Relaxed structures from a DFT study of a neutral P atom on Si's site in H-covered 4H-SiC(000-1)

They can include metastable forms and reference structures, such as a clean host or a free molecule. Learned potentials proposed many of the starting structures, and made any amorphous part.

A slab (C60H24PSi59, net moment 1 μB), relaxed in r2SCAN+rVV10 with the first 36 atoms held:
144
Lattice="10.6518 0 0 -5.3259 9.2247 0 0 0 25" pbc="T T F"
H 1.775 0 6
H 7.101 0 6
H -0.888 1.538 6
H 4.438 1.538 6
H 1.775 3.075 6
H 7.101 3.075 6
H -0.888 4.612 6
H 4.438 4.612 6
H -3.551 6.15 6
H 1.775 6.15 6
H -0.888 7.687 6
H 4.438 7.687 6
Si 1.775 0 7.49
Si 7.101 0 7.49
Si -0.888 1.538 7.49
Si 4.438 1.538 7.49
Si 1.775 3.075 7.49
Si 7.101 3.075 7.49
Si -0.888 4.612 7.49
Si 4.438 4.612 7.49
Si -3.551 6.15 7.49
Si 1.775 6.15 7.49
Si -0.888 7.687 7.49
Si 4.438 7.687 7.49
C 3.551 0 8.117
C 8.877 0 8.117
C 0.888 1.538 8.117
C 6.213 1.538 8.117
C -1.775 3.075 8.117
C 3.551 3.075 8.117
C 0.888 4.612 8.117
C 6.213 4.612 8.117
C -1.775 6.15 8.117
C 3.551 6.15 8.117
C -4.438 7.687 8.117
C 0.888 7.687 8.117
Si 3.552 0.002 10
Si 8.877 0.002 10
Si 0.888 1.539 10
Si 6.214 1.539 10
Si -1.775 3.077 10
Si 3.552 3.077 10
Si 0.889 4.614 10
Si 6.215 4.614 10
Si -1.774 6.152 10
Si 3.552 6.151 10
Si -4.437 7.69 10
Si 0.889 7.689 10
C 0.001 0.002 10.628
C 5.327 0.002 10.63
C 2.665 1.54 10.63
C 7.989 1.54 10.631
C 0.001 3.077 10.628
C 5.327 3.077 10.63
C -2.661 4.615 10.628
C 2.665 4.613 10.631
C 0.001 6.152 10.628
C 5.327 6.152 10.628
C -2.661 7.691 10.631
C 2.664 7.689 10.628
Si 2.658 1.533 12.516
Si 7.988 1.533 12.519
Si -0.003 3.071 12.514
Si 5.324 3.073 12.516
Si 2.66 4.61 12.519
Si 7.988 4.608 12.515
Si -0.003 6.144 12.515
Si 5.323 6.147 12.514
Si -2.666 7.682 12.519
Si 2.661 7.683 12.515
Si -0.001 9.218 12.516
Si 5.322 9.22 12.515
C 0.883 1.531 13.148
C 6.211 4.608 13.148
C 0.885 7.68 13.148
C 3.55 -0.001 13.156
C 6.204 1.531 13.156
C 3.55 3.064 13.156
C 8.873 3.07 13.151
C 0.884 4.606 13.151
C -1.778 6.143 13.151
C 3.548 6.144 13.151
C 6.209 7.681 13.151
C 3.547 9.218 13.151
Si 0.877 1.528 15.016
Si 6.233 1.528 15.018
Si 3.533 3.087 15.018
Si 8.876 3.067 15.022
Si 0.879 4.607 15.022
Si 6.211 4.608 15.016
Si -1.782 6.136 15.022
Si 3.544 6.146 15.022
Si 0.885 7.673 15.016
Si 6.205 7.674 15.022
Si -1.793 9.195 15.019
Si 3.55 9.215 15.022
C 4.432 1.527 15.698
C 9.757 1.527 15.668
C 1.767 3.063 15.662
C 7.095 3.068 15.661
C -0.893 4.602 15.672
C 4.435 4.604 15.661
C 1.77 6.139 15.668
C 7.096 6.14 15.668
C -0.891 7.675 15.661
C 4.433 7.677 15.672
C -3.559 9.216 15.661
C 1.769 9.211 15.662
Si 1.757 0.005 17.531
P 4.434 1.529 17.491
Si 9.751 1.53 17.547
Si 1.757 3.054 17.531
Si 7.093 3.085 17.531
Si 4.452 4.61 17.531
Si -3.551 6.149 17.547
Si 1.775 6.135 17.547
Si -0.875 7.673 17.531
Si 1.766 9.199 17.531
Si -0.892 4.604 17.553
Si 4.434 7.679 17.553
C 3.582 0.054 18.108
C 6.138 1.531 18.109
C 3.582 3.006 18.109
C 0.879 1.53 18.158
C 8.856 3.062 18.163
C 0.897 4.593 18.164
C 6.211 4.609 18.158
C 3.55 6.125 18.163
C -1.776 6.159 18.163
C -4.43 7.692 18.163
C 0.885 7.676 18.158
C 3.53 9.223 18.163
H 3.612 0.106 19.207
H 6.077 1.531 19.208
H 3.614 2.953 19.208
H 0.881 1.53 19.259
H 8.855 3.063 19.264
H 0.896 4.592 19.265
H 6.21 4.607 19.258
H 3.551 6.125 19.264
H -1.775 6.16 19.264
H -4.43 7.692 19.264
H 0.884 7.678 19.259
H 3.529 9.222 19.264

A slab (C60H24PSi59), relaxed in r2SCAN+rVV10 with the first 36 atoms held:
144
Lattice="10.6518 0 0 -5.3259 9.2247 0 0 0 25" pbc="T T F"
H 1.775 0 6
H 7.101 0 6
H -0.888 1.538 6
H 4.438 1.538 6
H 1.775 3.075 6
H 7.101 3.075 6
H -0.888 4.612 6
H 4.438 4.612 6
H -3.551 6.15 6
H 1.775 6.15 6
H -0.888 7.687 6
H 4.438 7.687 6
Si 1.775 0 7.49
Si 7.101 0 7.49
Si -0.888 1.538 7.49
Si 4.438 1.538 7.49
Si 1.775 3.075 7.49
Si 7.101 3.075 7.49
Si -0.888 4.612 7.49
Si 4.438 4.612 7.49
Si -3.551 6.15 7.49
Si 1.775 6.15 7.49
Si -0.888 7.687 7.49
Si 4.438 7.687 7.49
C 3.551 0 8.117
C 8.877 0 8.117
C 0.888 1.538 8.117
C 6.213 1.538 8.117
C -1.775 3.075 8.117
C 3.551 3.075 8.117
C 0.888 4.612 8.117
C 6.213 4.612 8.117
C -1.775 6.15 8.117
C 3.551 6.15 8.117
C -4.438 7.687 8.117
C 0.888 7.687 8.117
Si 3.553 0.001 10.002
Si 8.877 0.001 9.999
Si 0.888 1.54 10.002
Si 6.214 1.538 10.002
Si -1.775 3.076 9.999
Si 3.552 3.076 9.999
Si 0.887 4.612 10.001
Si 6.214 4.615 10.001
Si -1.775 6.151 9.999
Si 3.553 6.151 10.001
Si -4.437 7.689 9.999
Si 0.889 7.688 9.999
C 0.001 0.002 10.626
C 5.327 0.001 10.627
C 2.668 1.546 10.637
C 7.989 1.539 10.626
C 0 3.077 10.627
C 5.32 3.077 10.636
C -2.662 4.614 10.626
C 2.667 4.608 10.636
C 0.001 6.151 10.626
C 5.327 6.152 10.627
C -2.662 7.689 10.626
C 2.664 7.689 10.626
Si 2.652 1.519 12.523
Si 7.99 1.534 12.514
Si -0.004 3.071 12.514
Si 5.341 3.071 12.523
Si -2.661 4.608 12.513
Si 2.652 4.623 12.522
Si -0.004 6.149 12.514
Si 5.325 6.147 12.514
Si -2.668 7.68 12.514
Si 2.658 7.687 12.513
Si -0.002 9.219 12.514
Si 5.322 9.217 12.514
C 0.883 1.53 13.144
C 6.211 1.531 13.146
C 8.875 3.069 13.146
C 0.883 4.607 13.146
C 6.212 4.607 13.144
C -1.778 6.144 13.149
C 3.547 6.146 13.144
C 0.884 7.683 13.146
C 6.209 7.68 13.147
C -1.779 9.217 13.144
C 3.547 9.219 13.149
C 3.547 3.069 13.209
Si 0.885 1.514 15.012
Si 6.22 1.54 15.012
Si -1.771 3.067 15.02
P 3.547 3.067 15.02
Si 0.887 4.619 15.012
Si 6.221 4.596 15.012
Si -1.779 6.142 15.023
Si 3.533 6.148 15.012
Si 0.879 7.687 15.02
Si 6.205 7.673 15.02
Si -1.794 9.211 15.012
Si 3.546 9.218 15.024
C 4.402 1.579 15.635
C 1.83 3.064 15.635
C 4.404 4.553 15.634
C 7.086 0 15.661
C -0.882 1.533 15.662
C 7.102 3.067 15.657
C -0.88 4.599 15.661
C 1.769 6.146 15.657
C 7.088 6.133 15.66
C -0.895 7.69 15.662
C 4.431 7.668 15.66
C -3.558 9.211 15.658
Si 4.429 1.537 17.549
Si 9.759 1.531 17.547
Si 1.78 3.066 17.549
Si 7.1 3.067 17.542
Si -0.892 4.603 17.547
Si 4.43 4.597 17.548
Si 1.77 6.145 17.542
Si 7.096 6.142 17.546
Si -0.891 7.68 17.547
Si 4.434 7.679 17.546
Si -3.557 9.214 17.543
Si 1.77 9.216 17.547
C 0.887 1.533 18.137
C 6.205 1.531 18.135
C 0.887 4.601 18.135
C 6.205 4.603 18.136
C -1.78 6.142 18.147
C 3.547 6.138 18.137
C 0.884 7.679 18.15
C 6.209 7.68 18.148
C -1.779 9.221 18.138
C 3.546 9.217 18.147
C 3.546 3.067 18.151
C 8.872 3.067 18.15
H 3.553 0.009 19.239
H 0.895 1.544 19.239
H 6.19 1.532 19.237
H 0.895 4.589 19.237
H 6.19 4.603 19.238
H -1.781 6.141 19.248
H 3.554 6.124 19.238
H 6.21 7.681 19.249
H 3.546 9.216 19.248
H 3.547 3.068 19.252
H 8.868 3.067 19.251
H 0.885 7.676 19.251

A slab (C60H24PSi59, net moment 1 μB), relaxed in r2SCAN+rVV10 with the first 36 atoms held:
144
Lattice="10.6518 0 0 -5.3259 9.2247 0 0 0 25" pbc="T T F"
H 1.775 0 6
H 7.101 0 6
H -0.888 1.538 6
H 4.438 1.538 6
H 1.775 3.075 6
H 7.101 3.075 6
H -0.888 4.612 6
H 4.438 4.612 6
H -3.551 6.15 6
H 1.775 6.15 6
H -0.888 7.687 6
H 4.438 7.687 6
Si 1.775 0 7.49
Si 7.101 0 7.49
Si -0.888 1.538 7.49
Si 4.438 1.538 7.49
Si 1.775 3.075 7.49
Si 7.101 3.075 7.49
Si -0.888 4.612 7.49
Si 4.438 4.612 7.49
Si -3.551 6.15 7.49
Si 1.775 6.15 7.49
Si -0.888 7.687 7.49
Si 4.438 7.687 7.49
C 3.551 0 8.117
C 8.877 0 8.117
C 0.888 1.538 8.117
C 6.213 1.538 8.117
C -1.775 3.075 8.117
C 3.551 3.075 8.117
C 0.888 4.612 8.117
C 6.213 4.612 8.117
C -1.775 6.15 8.117
C 3.551 6.15 8.117
C -4.438 7.687 8.117
C 0.888 7.687 8.117
Si 8.874 0.002 9.999
Si 0.872 1.54 10.003
Si 6.218 1.54 9.996
Si -1.777 3.078 9.999
Si 3.561 3.093 10.004
Si 0.887 4.618 9.996
Si 6.217 4.618 9.999
Si -1.773 6.149 9.999
Si 3.553 6.156 9.999
Si -4.439 7.687 9.997
Si 0.891 7.687 9.999
Si -1.765 9.212 10.003
C 0.002 0.001 10.625
C 5.329 0.004 10.624
C 7.991 1.54 10.626
C 0.002 3.08 10.624
C 5.33 3.077 10.624
C -2.661 4.615 10.627
C 2.663 4.617 10.624
C 0.001 6.153 10.626
C 5.327 6.152 10.626
C -2.663 7.689 10.624
C 2.664 7.69 10.627
C 2.665 1.541 10.684
Si 5.333 0.008 12.508
P 2.661 1.535 12.521
Si 7.994 1.533 12.516
Si 0.004 3.085 12.508
Si 5.335 3.061 12.509
Si 2.646 4.613 12.508
Si 7.988 4.609 12.517
Si 5.321 6.14 12.516
Si -0.006 6.152 12.516
Si -2.68 7.679 12.509
Si 2.66 7.684 12.517
Si 5.328 9.206 12.51
C 3.516 0.044 13.127
C 0.943 1.53 13.127
C 6.215 1.532 13.147
C 3.519 3.02 13.126
C -1.766 3.065 13.146
C 0.882 4.611 13.146
C 6.203 4.599 13.146
C 3.544 6.134 13.146
C -1.782 6.155 13.146
C 0.874 7.691 13.146
C 6.208 7.677 13.147
C 3.558 9.222 13.146
Si 3.54 0.002 15.041
Si 0.895 1.529 15.041
Si 6.214 1.53 15.029
Si 3.541 3.057 15.04
Si 8.876 3.07 15.027
Si 0.881 4.609 15.03
Si 6.21 4.601 15.027
Si -1.783 6.143 15.027
Si 3.543 6.141 15.027
Si 0.883 7.684 15.027
Si 6.207 7.676 15.03
Si 3.549 9.215 15.027
C 9.767 1.529 15.647
C 4.429 4.597 15.645
C -0.897 7.686 15.647
C 4.435 1.529 15.661
C 1.77 3.068 15.661
C 7.099 3.065 15.657
C -0.892 4.607 15.658
C 1.768 6.143 15.657
C 7.094 6.14 15.657
C 4.433 7.676 15.658
C -3.556 9.214 15.662
C 1.773 9.218 15.658
Si 9.763 1.53 17.543
Si 7.098 3.067 17.547
Si -0.892 4.606 17.547
Si 4.432 4.602 17.541
Si 1.77 6.143 17.547
Si 7.096 6.142 17.546
Si -0.893 7.682 17.543
Si 4.434 7.679 17.547
Si 1.772 9.218 17.547
Si 4.435 1.53 17.554
Si 1.77 3.069 17.554
Si -3.556 9.216 17.555
C 0.883 1.53 18.148
C 6.211 1.53 18.147
C 3.547 3.068 18.147
C 8.874 3.067 18.142
C 0.883 4.606 18.147
C 6.207 4.604 18.141
C -1.78 6.144 18.142
C 3.546 6.14 18.142
C 0.882 7.681 18.142
C 6.209 7.678 18.148
C -1.779 9.217 18.148
C 3.548 9.218 18.142
H 0.878 1.531 19.249
H 6.213 1.53 19.248
H 3.55 3.073 19.248
H 8.877 3.062 19.243
H 0.882 4.608 19.248
H 6.2 4.604 19.242
H 3.55 6.134 19.243
H -1.777 6.15 19.243
H 0.876 7.681 19.243
H 6.207 7.676 19.249
H -1.776 9.213 19.249
H 3.551 9.224 19.243
